Relaxed crystal structures

InSb2Se3 (C2/m), relaxed in r2SCAN+rVV10:
{"group": "C2/m", "cell": {"a": 12.638, "b": 3.952, "c": 16.312, "beta": 121.55}, "sites": [["In", "4i", 0.3023, 0, 0.3131], ["Sb", "4i", 0.5855, 0, 0.3817], ["Sb", "4i", 0.1167, 0, 0.0076], ["Se", "4i", 0.8378, 0, 0.4489], ["Se", "4i", 0.0484, 0, 0.2562], ["Se", "4i", 0.6976, 0, 0.1367]]}
